Relaxed surfaces of PbF3 (Fm-3m)

Miller indices refer to the conventional cell with roughly a = 5.7 Å. A slab's termination, or an adsorbate's site, needn't be the most stable one. Unless it was free, the lattice is the bulk crystal's, which may come from another functional.

A (111) slab (12 F and 4 Pb atoms, net moment 0.7 μB), relaxed in r2SCAN+rVV10 with the first 6 atoms held:
16
Lattice="4.0316 0 0 -2.0158 3.4915 0 0 0 26.7642" pbc="T T F"
F 0 0 11.325
Pb 0 2.328 12.148
F 2.016 1.164 12.971
F 0 0 13.794
F 0 2.328 14.616
Pb 2.016 1.164 15.439
F 0 2.328 7.486
F 2.016 1.164 8.278
Pb 0 0 8.635
F 0 2.328 9.927
F 2.016 1.164 10.725
F 0 0 16.618
F 0 2.328 17.66
Pb 0 0 18.808
F 2.016 1.164 18.786
F 0 2.328 20.071

A (100) slab (12 F and 4 Pb atoms, net moment 3 μB), relaxed in r2SCAN+rVV10 with the first 6 atoms held:
16
Lattice="4.0316 0 0 0 4.0316 0 0 0 25.8231" pbc="T T F"
Pb 0 0 11.486
F 2.016 2.016 11.486
F 2.016 0 12.912
F 0 2.016 12.912
F 0 0 14.337
Pb 2.016 2.016 14.337
F 0 2.016 7.112
F 0 0 7.663
Pb 2.016 2.016 8.467
F 2.016 0 9.554
F 0 2.016 9.659
F 2.016 0 16.164
F 0 2.016 16.269
Pb 0 0 17.356
F 2.016 2.016 18.16
F 2.016 0 18.711
